Relaxed structures from a DFT study of C at the Σ11 (332)[1-10] symmetric tilt grain boundary in fcc Cu

They can include metastable forms and reference structures, such as a clean host or a free molecule. Learned potentials proposed many of the starting structures, and made any amorphous part.

A bicrystal and its third vector (CCu248), relaxed in r2SCAN:
249
Lattice="10.1135 0 -0.0001 5.0567 11.8591 0.0011 -0.0002 0.0024 24.1636" pbc="T T T"
Cu 1.265 0.133 0.598
Cu 3.792 0.136 0.6
Cu 6.322 0.136 0.6
Cu 8.85 0.133 0.598
Cu 2.529 2.306 0.654
Cu 5.057 2.307 0.657
Cu 7.586 2.306 0.654
Cu 10.114 2.305 0.655
Cu 3.792 4.411 1.067
Cu 6.322 4.411 1.067
Cu 8.85 4.41 1.069
Cu 11.378 4.41 1.069
Cu 5.057 6.716 1.409
Cu 7.586 6.716 1.408
Cu 10.114 6.718 1.407
Cu 12.642 6.716 1.408
Cu 6.322 8.961 1.489
Cu 8.85 8.963 1.485
Cu 11.378 8.963 1.485
Cu 13.907 8.961 1.489
Cu 5.057 10.94 2.376
Cu 7.586 10.941 2.375
Cu 10.114 10.941 2.374
Cu 12.642 10.941 2.375
Cu 1.265 1.301 2.705
Cu 3.792 1.301 2.708
Cu 6.322 1.301 2.708
Cu 8.849 1.301 2.705
Cu 2.53 3.449 2.99
Cu 5.057 3.448 2.989
Cu 7.585 3.449 2.99
Cu 10.114 3.448 2.989
Cu 3.792 5.651 3.294
Cu 6.322 5.651 3.294
Cu 8.85 5.653 3.295
Cu 11.378 5.653 3.295
Cu 5.057 7.884 3.576
Cu 7.587 7.886 3.574
Cu 10.114 7.888 3.575
Cu 12.642 7.886 3.574
Cu 6.322 9.932 4.196
Cu 8.85 9.936 4.2
Cu 11.378 9.936 4.2
Cu 13.906 9.932 4.196
Cu 2.528 0.225 4.627
Cu 5.057 0.225 4.632
Cu 7.586 0.225 4.627
Cu 10.114 0.224 4.625
Cu 1.265 2.406 4.925
Cu 3.794 2.406 4.929
Cu 6.321 2.406 4.929
Cu 8.849 2.405 4.925
Cu 2.529 4.592 5.213
Cu 5.057 4.592 5.212
Cu 7.585 4.592 5.213
Cu 10.114 4.592 5.211
Cu 3.792 6.783 5.518
Cu 6.323 6.783 5.518
Cu 8.851 6.786 5.52
Cu 11.377 6.786 5.52
Cu 5.057 8.892 6.032
Cu 7.587 8.893 6.035
Cu 10.114 8.897 6.037
Cu 12.641 8.893 6.035
Cu 6.322 10.997 6.546
Cu 13.906 10.997 6.546
Cu 8.848 11.001 6.557
Cu 11.38 11.001 6.557
Cu 10.114 1.333 6.846
Cu 2.53 1.335 6.851
Cu 5.057 1.338 6.862
Cu 7.585 1.335 6.851
Cu 3.794 3.525 7.14
Cu 6.321 3.525 7.14
Cu 8.848 3.525 7.135
Cu 11.38 3.525 7.134
Cu 2.527 5.701 7.444
Cu 5.058 5.702 7.441
Cu 7.588 5.701 7.444
Cu 10.114 5.698 7.443
Cu 3.792 7.849 7.865
Cu 6.323 7.849 7.865
Cu 8.852 7.85 7.87
Cu 11.376 7.85 7.87
Cu 5.057 9.891 8.492
Cu 7.586 9.894 8.508
Cu 10.114 9.898 8.51
Cu 12.643 9.894 8.508
Cu 1.267 0.271 8.767
Cu 3.793 0.275 8.779
Cu 6.322 0.275 8.779
Cu 8.848 0.271 8.766
Cu 10.114 2.489 9.048
Cu 2.533 2.481 9.07
Cu 5.058 2.489 9.079
Cu 7.582 2.482 9.07
Cu 3.795 4.636 9.368
Cu 6.32 4.636 9.368
Cu 8.85 4.627 9.371
Cu 11.378 4.627 9.371
Cu 10.114 6.846 9.694
Cu 5.057 6.855 9.689
Cu 7.586 6.853 9.694
Cu 12.642 6.853 9.694
Cu 3.791 8.815 10.615
Cu 6.324 8.815 10.615
Cu 8.851 8.817 10.61
Cu 11.377 8.817 10.609
Cu 5.057 11.029 10.65
Cu 7.589 11.068 10.672
Cu 10.114 11.07 10.672
Cu 12.64 11.068 10.671
Cu 1.278 1.531 10.967
Cu 3.799 1.521 10.996
Cu 6.317 1.521 10.996
Cu 8.838 1.531 10.966
Cu 2.556 3.65 11.407
Cu 5.058 3.634 11.429
Cu 7.559 3.65 11.407
Cu 10.114 3.632 11.426
Cu 3.796 5.822 11.478
Cu 6.319 5.822 11.478
Cu 8.852 5.803 11.477
Cu 11.376 5.803 11.477
C 10.114 1.61 12.566
Cu 5.057 9.565 12.749
Cu 7.576 9.582 12.746
Cu 10.114 9.558 12.738
Cu 12.651 9.582 12.746
Cu 8.856 11.734 12.683
Cu 11.371 11.734 12.683
Cu 6.328 11.763 12.683
Cu 13.899 11.763 12.683
Cu 8.843 7.462 13.149
Cu 11.384 7.462 13.149
Cu 3.791 7.46 13.163
Cu 6.323 7.46 13.163
Cu 2.528 5.145 13.485
Cu 7.587 5.144 13.485
Cu 5.057 5.163 13.489
Cu 10.114 5.173 13.498
Cu 1.283 2.892 13.559
Cu 3.801 2.917 13.58
Cu 6.313 2.917 13.58
Cu 8.832 2.892 13.559
Cu 2.561 0.916 14.498
Cu 5.057 0.932 14.466
Cu 7.554 0.915 14.498
Cu 10.114 0.923 14.509
Cu 6.324 10.563 14.794
Cu 8.851 10.561 14.792
Cu 11.377 10.561 14.792
Cu 13.903 10.563 14.794
Cu 5.057 8.416 15.086
Cu 7.586 8.415 15.082
Cu 10.114 8.415 15.074
Cu 12.641 8.415 15.082
Cu 3.793 6.212 15.384
Cu 6.321 6.212 15.384
Cu 8.848 6.211 15.382
Cu 11.38 6.211 15.382
Cu 2.521 3.97 15.645
Cu 7.593 3.97 15.645
Cu 5.057 3.988 15.666
Cu 10.114 3.975 15.664
Cu 1.27 1.929 16.317
Cu 3.798 1.939 16.304
Cu 6.317 1.939 16.304
Cu 8.845 1.929 16.317
Cu 5.057 11.64 16.723
Cu 7.585 11.635 16.728
Cu 10.114 11.641 16.718
Cu 12.643 11.635 16.727
Cu 6.321 9.457 17.02
Cu 8.851 9.458 17.017
Cu 11.377 9.458 17.017
Cu 13.906 9.457 17.02
Cu 5.057 7.271 17.307
Cu 7.586 7.269 17.304
Cu 10.114 7.27 17.301
Cu 12.642 7.269 17.304
Cu 3.789 5.076 17.606
Cu 6.325 5.076 17.606
Cu 8.849 5.074 17.607
Cu 11.379 5.074 17.607
Cu 2.531 2.974 18.139
Cu 5.057 2.975 18.137
Cu 7.583 2.974 18.139
Cu 10.114 2.973 18.14
Cu 3.793 0.863 18.647
Cu 6.321 0.863 18.647
Cu 1.266 0.862 18.656
Cu 8.848 0.862 18.656
Cu 5.057 10.526 18.949
Cu 7.585 10.526 18.95
Cu 10.114 10.527 18.948
Cu 12.643 10.526 18.95
Cu 3.792 8.34 19.232
Cu 6.322 8.34 19.232
Cu 8.85 8.341 19.231
Cu 11.377 8.341 19.231
Cu 5.057 6.157 19.53
Cu 7.587 6.159 19.533
Cu 10.114 6.16 19.531
Cu 12.64 6.159 19.533
Cu 3.793 4.015 19.97
Cu 6.321 4.015 19.97
Cu 8.849 4.014 19.97
Cu 11.378 4.014 19.97
Cu 2.53 1.965 20.595
Cu 5.057 1.964 20.593
Cu 7.584 1.965 20.595
Cu 10.114 1.966 20.595
Cu 6.321 11.585 20.871
Cu 8.85 11.587 20.869
Cu 11.378 11.587 20.869
Cu 13.907 11.585 20.87
Cu 5.057 9.38 21.17
Cu 7.586 9.383 21.17
Cu 10.114 9.383 21.171
Cu 12.642 9.383 21.17
Cu 3.792 7.234 21.454
Cu 6.321 7.234 21.454
Cu 8.851 7.237 21.455
Cu 11.377 7.237 21.455
Cu 2.529 5.018 21.792
Cu 5.057 5.018 21.793
Cu 7.585 5.018 21.792
Cu 10.114 5.018 21.791
Cu 3.793 3.04 22.682
Cu 6.321 3.04 22.682
Cu 8.85 3.038 22.681
Cu 11.378 3.038 22.68
Cu 2.528 0.792 22.756
Cu 5.057 0.792 22.758
Cu 7.586 0.792 22.756
Cu 10.114 0.791 22.756
Cu 6.32 10.344 23.091
Cu 8.849 10.346 23.094
Cu 11.378 10.346 23.093
Cu 13.907 10.344 23.091
Cu 5.057 8.242 23.508
Cu 7.585 8.243 23.506
Cu 10.114 8.243 23.509
Cu 12.642 8.243 23.506
Cu 3.792 6.074 23.566
Cu 6.322 6.074 23.566
Cu 8.85 6.073 23.565
Cu 11.377 6.073 23.565
